Relaxed point defects in Ti2GeN (P63/mmc)

Each is one defect in a periodic cell, named by the atoms that it adds and removes. Nearby atoms may have rearranged, and its site needn't be the most stable one. Unless it was free, the lattice is the bulk crystal's, which may come from another functional.

One Ge vacancy (Ge23N24Ti48), relaxed in r2SCAN:
95
Lattice="-9.0744 -5.2391 0 9.0744 -5.2391 0 0 0 12.86" pbc="T T T"
N 0 -5.256 0.014
N -6.064 -5.231 0.014
N -3.027 -5.238 0.016
N 3.027 -5.238 0.016
N 6.064 -5.231 0.014
N -4.535 -2.618 0.016
N -1.512 -2.622 0.016
N 1.512 -2.622 0.016
N 4.535 -2.618 0.016
Ti -1.5 -9.598 1.104
Ti 1.5 -9.598 1.104
Ti 0 -7 1.104
Ti -3.011 -6.994 1.156
Ti 3.011 -6.994 1.156
Ti -4.538 -4.365 1.173
Ti -1.513 -4.367 1.173
Ti 1.513 -4.367 1.173
Ti 4.538 -4.365 1.173
Ti -3.024 -1.746 1.173
Ti 0 -1.73 1.156
Ti 3.024 -1.746 1.173
Ge -2.863 -8.748 3.215
Ge 2.863 -8.748 3.215
Ge -1.417 -6.244 3.215
Ge 1.417 -6.244 3.215
Ge -4.521 -6.122 3.215
Ge 4.521 -6.122 3.215
Ge -7.629 -5.964 3.215
Ge 7.629 -5.964 3.215
Ge -3.025 -3.493 3.215
Ge 0 -3.474 3.215
Ge 3.025 -3.493 3.215
Ti -1.5 -9.598 5.326
Ti 1.5 -9.598 5.326
Ti -3.011 -6.994 5.274
Ti 0 -7 5.326
Ti 3.011 -6.994 5.274
Ti -4.538 -4.365 5.257
Ti -1.513 -4.367 5.257
Ti 1.513 -4.367 5.257
Ti 4.538 -4.365 5.257
Ti -3.024 -1.746 5.257
Ti 0 -1.73 5.274
Ti 3.024 -1.746 5.257
N 0 -5.256 6.416
N -6.064 -5.231 6.416
N -3.027 -5.238 6.414
N 3.027 -5.238 6.414
N 6.064 -5.231 6.416
N -4.535 -2.618 6.414
N -1.512 -2.622 6.414
N 1.512 -2.622 6.414
N 4.535 -2.618 6.414
N -1.521 -7.854 6.462
N 1.521 -7.854 6.462
N 0 -0.01 6.462
Ti 0 -8.732 7.61
Ti -4.544 -6.108 7.572
Ti -1.523 -6.103 7.593
Ti 1.523 -6.103 7.593
Ti 4.544 -6.108 7.572
Ti -6.036 -3.488 7.593
Ti -3.025 -3.493 7.568
Ti 0 -3.501 7.572
Ti 3.025 -3.493 7.568
Ti 6.036 -3.488 7.593
Ti -1.515 -0.887 7.593
Ti 1.515 -0.887 7.593
Ge -3.047 -6.973 9.645
Ge 0 -6.974 9.645
Ge 3.047 -6.973 9.645
Ge -7.552 -4.372 9.645
Ge -4.524 -4.369 9.645
Ge -1.516 -4.353 9.645
Ge 1.516 -4.353 9.645
Ge 4.524 -4.369 9.645
Ge 7.552 -4.372 9.645
Ge -3.034 -1.756 9.645
Ge 0 -1.772 9.645
Ge 3.034 -1.756 9.645
Ti 0 -8.732 11.68
Ti -4.544 -6.108 11.718
Ti -1.523 -6.103 11.697
Ti 1.523 -6.103 11.697
Ti 4.544 -6.108 11.718
Ti -6.036 -3.488 11.697
Ti -3.025 -3.493 11.722
Ti 0 -3.501 11.718
Ti 3.025 -3.493 11.722
Ti 6.036 -3.488 11.697
Ti -1.515 -0.887 11.697
Ti 1.515 -0.887 11.697
N -1.521 -7.854 12.828
N 1.521 -7.854 12.828
N 0 -0.01 12.828
